Relaxed surfaces of HfMgTeO6 (P312)

Miller indices refer to the conventional cell with roughly a = 5.1 Å, c = 4.5 Å. A slab's termination, or an adsorbate's site, needn't be the most stable one. Unless it was free, the lattice is the bulk crystal's, which may come from another functional.

A (11-20) slab (5 Hf, 5 Mg, 30 O and 5 Te atoms), relaxed in r2SCAN:
45
Lattice="4.5491 0 0 0 8.7913 0 0 0 27.0273" pbc="T T F"
O 2.894 4.277 7.341
O 3.645 7.417 7.533
O 3.445 1.61 7.668
Mg 2.492 6.018 8.222
Te 2.404 2.943 8.487
Hf 4.393 8.773 8.553
O 1.28 1.549 9.111
O 1.157 4.248 9.254
O 1.284 7.332 9.319
O 3.375 2.937 10.102
O 3.359 5.914 10.159
O 3.344 8.724 10.247
Mg 2.229 1.454 10.991
Hf 0.038 4.405 10.977
Te 2.267 7.284 10.957
O 1.207 5.923 11.775
O 1.186 8.669 11.764
O 1.201 2.922 11.917
O 3.338 7.315 12.563
O 3.337 1.51 12.732
O 3.344 4.293 12.705
Te 2.275 2.917 13.514
Mg 2.275 5.845 13.514
Hf 0 8.767 13.514
O 1.212 1.51 14.295
O 1.205 4.293 14.322
O 1.211 7.315 14.464
O 3.348 2.922 15.111
O 3.342 5.923 15.253
O 3.364 8.669 15.264
Mg 2.32 1.454 16.037
Hf 4.511 4.405 16.05
Te 2.282 7.284 16.07
O 1.206 8.724 16.78
O 1.174 2.937 16.925
O 1.19 5.914 16.868
O 3.265 7.332 17.708
O 3.392 4.248 17.773
O 3.269 1.549 17.916
Te 2.145 2.943 18.54
Hf 0.157 8.773 18.475
Mg 2.057 6.018 18.805
O 1.104 1.61 19.359
O 0.904 7.417 19.494
O 1.655 4.277 19.686

A (0001) slab (6 Hf, 6 Mg, 36 O and 6 Te atoms), relaxed in r2SCAN:
54
Lattice="5.0756 0 0 0 8.7913 0 0 0 28.6472" pbc="T T F"
Te 2.54 0.673 7.659
O 3.91 8.131 8.28
O 1.039 1.885 8.384
O 3.151 4.616 8.437
O 1.702 5.066 8.372
O 1.469 8.201 8.59
O 3.507 1.794 8.845
Mg 2.732 6.627 9.075
Hf 1.94 3.397 9.534
Hf 5.033 0.386 9.656
O 0.678 4.537 10.864
O 3.51 6.247 10.856
O 0.85 7.44 10.865
O 3.367 0.273 11.047
O 1.01 1.775 10.958
O 3.298 3.011 11.084
Te 5.067 6.059 11.894
Mg 5.047 3.15 12.14
Mg 2.548 7.488 12.099
Te 2.572 1.615 12.16
O 1.581 5.942 12.999
O 1.719 0.241 13.143
O 4.217 4.731 13.051
O 4.353 7.453 13.094
O 4.171 1.656 13.194
O 1.71 2.985 13.192
Hf 2.55 4.553 14.269
Hf 5.064 0.157 14.378
O 0.819 4.637 15.504
O 3.442 6.052 15.453
O 0.828 7.381 15.456
O 3.396 0.336 15.596
O 0.957 1.547 15.648
O 3.261 3.057 15.554
Mg 5.065 3.092 16.548
Te 5.042 6.011 16.487
Mg 2.566 7.545 16.508
Te 2.547 1.664 16.754
O 4.247 4.668 17.6
O 4.316 7.406 17.564
O 1.527 6.17 17.69
O 1.86 0.141 17.783
O 4.103 1.851 17.791
O 1.688 3.044 17.782
Hf 2.581 4.782 18.992
Hf 0.598 7.793 19.113
Mg 4.882 2.231 19.572
O 4.107 6.19 19.802
O 1.069 3.805 20.057
O 4.462 0.22 20.211
O 0.835 0.67 20.275
O 1.498 6.28 20.264
O 3.704 3.735 20.367
Te 5.073 5.069 20.988

A (11-21) slab (10 Hf, 10 Mg, 60 O and 10 Te atoms), relaxed in r2SCAN:
90
Lattice="8.7913 0 0 0 10.4182 0 0 0 26.0813" pbc="T T F"
Te 7.536 0.713 7.508
O 1.197 6.705 8.039
O 7.377 9.337 8.036
O 3.088 3.662 8.118
O 5.897 1.023 8.348
O 6.223 3.78 8.418
O 1.422 9.227 8.517
O 4.215 9.166 8.509
O 0.273 4.153 8.62
O 2.987 1.143 8.745
Mg 1.516 2.589 8.664
O 8.747 1.301 8.78
Hf 4.576 2.664 8.807
Mg 2.347 5.362 8.77
O 7.404 6.305 8.756
Hf 8.665 7.861 8.799
O 4.013 6.44 8.879
Te 7.503 4.612 9.593
Te 2.864 9.837 9.616
Mg 5.755 9.758 9.586
O 7.38 2.884 10.609
O 2.88 8.158 10.633
O 1.485 2.735 10.682
O 4.311 2.862 10.743
O 5.918 5.15 10.704
O 5.98 8.068 10.653
Hf 4.439 6.648 10.753
O 8.686 8.059 10.791
O 1.465 0 10.858
O 4.248 0.018 10.884
O 2.88 5.112 10.857
O 7.26 10.316 10.918
Hf 8.7 1.383 11.067
O 8.558 5.231 11.071
Te 2.805 3.488 11.824
Mg 5.888 3.498 11.892
Mg 1.424 8.676 11.924
Te 7.262 8.666 11.951
O 2.885 1.808 12.771
O 7.246 6.971 12.837
Hf 4.318 0.281 13.023
O 5.893 1.711 12.975
O 4.241 4.085 13.021
O 1.459 6.907 12.989
O 4.233 6.862 12.965
O 8.636 1.651 13.06
O 1.497 4.025 13.107
Hf 8.714 5.455 13.059
O 5.854 9.247 13.092
O 8.628 9.293 13.117
O 2.85 9.183 13.244
O 7.281 3.928 13.31
Te 2.866 7.489 14.13
Mg 1.493 2.238 14.189
Mg 5.819 7.478 14.157
Te 7.201 2.248 14.257
O 4.162 0.505 15.01
Hf 4.304 4.353 15.014
O 7.276 0.625 15.224
O 5.861 5.736 15.223
O 8.644 5.718 15.197
O 2.865 5.838 15.163
O 8.707 2.874 15.338
O 4.29 8.095 15.29
Hf 0.043 9.507 15.328
O 1.522 0.586 15.377
O 5.881 3.001 15.4
O 7.275 7.996 15.448
O 1.584 8.086 15.428
O 2.985 2.852 15.472
Te 3.107 1.124 16.488
Te 7.26 6.318 16.466
Mg 1.359 6.396 16.495
O 8.408 9.715 17.202
Mg 6.742 0.374 17.311
Hf 0.18 3.072 17.274
O 4.352 4.435 17.302
O 7.383 4.593 17.337
Hf 4.27 8.293 17.282
O 3.008 9.849 17.325
Mg 5.912 3.147 17.417
O 4.669 1.583 17.462
O 5.817 6.927 17.565
O 8.61 6.988 17.572
O 1.827 1.956 17.663
O 1.502 4.713 17.733
O 7.484 2.074 17.963
O 2.981 6.818 18.045
O 5.593 9.45 18.042
Te 3.141 5.023 18.573

A (11-22) slab (7 Hf, 7 Mg, 42 O and 7 Te atoms), relaxed in r2SCAN:
63
Lattice="6.8159 0 0 0 8.7913 0 0 0 27.8399" pbc="T T F"
O 6.266 0.091 7.503
O 1.575 1.489 8.522
O 1.724 7.429 8.461
Mg 6.627 7.287 8.728
Te 6.53 1.317 8.839
Hf 2.934 8.741 8.938
O 4.618 1.527 8.963
O 4.514 7.271 9.142
O 4.19 4.491 9.207
O 6.614 2.966 9.847
O 6.483 5.762 10.092
O 6.588 0.061 10.25
Mg 4.522 2.956 10.368
Te 4.517 5.83 10.404
Hf 1.127 4.427 10.677
O 2.56 5.861 10.797
O 2.534 0.064 10.923
O 2.501 2.85 10.908
O 4.69 7.223 11.788
O 4.568 1.463 11.893
O 4.662 4.509 11.869
Te 2.668 1.473 12.223
Mg 2.686 7.309 12.214
Hf 6.026 8.767 12.221
O 0.753 1.451 12.487
O 0.635 4.458 12.598
O 0.644 7.237 12.582
O 2.796 0.085 13.555
O 2.788 2.853 13.559
O 2.659 5.84 13.638
Mg 0.775 2.885 13.92
Hf 4.182 4.385 13.92
Te 0.775 5.896 13.92
O 5.706 5.84 14.202
O 5.569 0.085 14.285
O 5.577 2.853 14.281
O 0.914 4.458 15.242
O 0.905 7.237 15.258
O 0.796 1.451 15.352
Te 5.697 1.473 15.617
Mg 5.679 7.309 15.626
Hf 2.339 8.767 15.619
O 3.797 1.463 15.947
O 3.703 4.509 15.971
O 3.675 7.223 16.052
O 5.831 0.064 16.917
O 5.864 2.85 16.932
O 5.805 5.861 17.043
Hf 0.422 4.427 17.163
Te 3.848 5.83 17.436
Mg 3.843 2.956 17.472
O 1.776 0.061 17.59
O 1.882 5.762 17.748
O 1.75 2.966 17.993
O 4.175 4.491 18.633
O 3.851 7.271 18.698
O 3.747 1.527 18.877
Hf 5.431 8.741 18.902
Te 1.835 1.317 19.001
Mg 1.738 7.287 19.112
O 6.79 1.489 19.317
O 6.64 7.429 19.379
O 2.099 0.091 20.337

A (10-12) slab (12 Hf, 12 Mg, 72 O and 12 Te atoms), relaxed in r2SCAN with the first 40 atoms held:
108
Lattice="5.0756 0 0 0 19.797 0 0 0 27.1207" pbc="T T F"
O 4.264 9.699 11.54
O 4.264 19.598 11.54
O 3.35 4.812 11.66
O 3.35 14.71 11.66
Te 2.538 6.528 11.977
Te 2.538 16.426 11.977
O 1.75 8.256 12.287
O 1.75 18.155 12.287
O 0.788 3.369 12.407
O 0.788 13.267 12.407
Hf 2.538 0.277 12.65
Hf 2.538 10.176 12.65
O 4.138 7.007 12.933
O 4.138 16.906 12.933
O 3.476 2.12 13.053
O 3.476 12.018 13.053
Mg 2.538 3.925 13.323
Mg 2.538 13.824 13.323
O 1.726 5.795 13.56
O 1.726 15.694 13.56
O 0.812 0.908 13.68
O 0.812 10.806 13.68
Te 0 2.624 13.997
Te 0 12.522 13.997
O 4.288 4.352 14.307
O 4.288 14.251 14.307
O 3.326 9.364 14.427
O 3.326 19.262 14.427
Hf 0 6.272 14.67
Hf 0 16.17 14.67
O 1.6 3.103 14.953
O 1.6 13.002 14.953
O 0.938 8.115 15.073
O 0.938 18.013 15.073
Mg 0 0.021 15.344
Mg 0 9.92 15.344
O 4.264 1.891 15.58
O 4.264 11.79 15.58
O 3.35 6.903 15.7
O 3.35 16.801 15.7
O 2.112 17.95 6.9
O 3.062 3.268 7.212
O 3.059 12.848 7.308
O 3.095 17.129 7.449
O 2.54 6.955 7.606
Te 2.594 14.459 8.018
Te 2.593 4.836 8.075
O 1.234 10.454 8.412
O 1.243 0.708 8.451
O 3.707 0.206 8.807
Mg 2.702 2.006 8.779
O 3.703 9.939 8.811
Hf 2.424 18.498 8.836
Hf 2.406 8.405 8.87
Mg 2.672 11.716 8.914
O 4.204 14.781 8.935
O 4.213 5.018 8.979
O 1.726 3.766 9.474
O 1.719 13.555 9.483
O 0.628 8.463 9.736
O 0.627 18.453 9.706
Te 0.11 10.355 9.928
Te 0.113 0.54 9.959
O 4.424 2.292 10.037
O 4.425 12.104 10.034
O 3.271 7.329 10.384
O 3.253 17.214 10.366
Hf 0.029 4.188 10.639
Hf 0.025 14.048 10.605
O 1.677 0.948 10.95
O 1.689 10.814 10.903
O 0.963 6.025 11.005
O 0.95 15.897 11.009
Mg 5.039 17.693 11.346
Mg 5.046 7.809 11.412
Te 2.567 8.609 16.001
Te 2.537 18.527 15.979
O 1.682 0.357 16.394
O 1.719 10.324 16.383
O 0.56 5.561 16.515
O 0.837 15.389 16.45
Hf 2.544 2.379 16.797
Hf 2.597 12.194 16.8
O 4.14 19.014 16.937
O 4.192 9.068 16.97
O 3.402 4.187 17.176
Mg 2.383 5.914 17.337
O 3.521 14.154 17.253
Mg 2.588 15.922 17.497
O 1.889 7.912 17.599
O 1.87 17.798 17.666
O 0.856 3.045 17.809
O 0.762 12.804 17.899
Te 0.113 14.6 17.999
Te 4.922 4.651 18.273
O 3.244 1.555 18.375
O 3.276 11.595 18.424
Hf 0.078 7.806 18.456
O 4.266 16.283 18.545
Hf 0.061 18.223 18.456
O 3.847 6.259 18.598
Mg 5.011 10.972 18.755
O 1.175 5.799 18.971
O 1.494 15.15 19.063
Mg 4.93 1.786 19.251
O 0.15 9.28 19.587
O 0.223 19.65 19.601
O 4.445 3.675 19.783
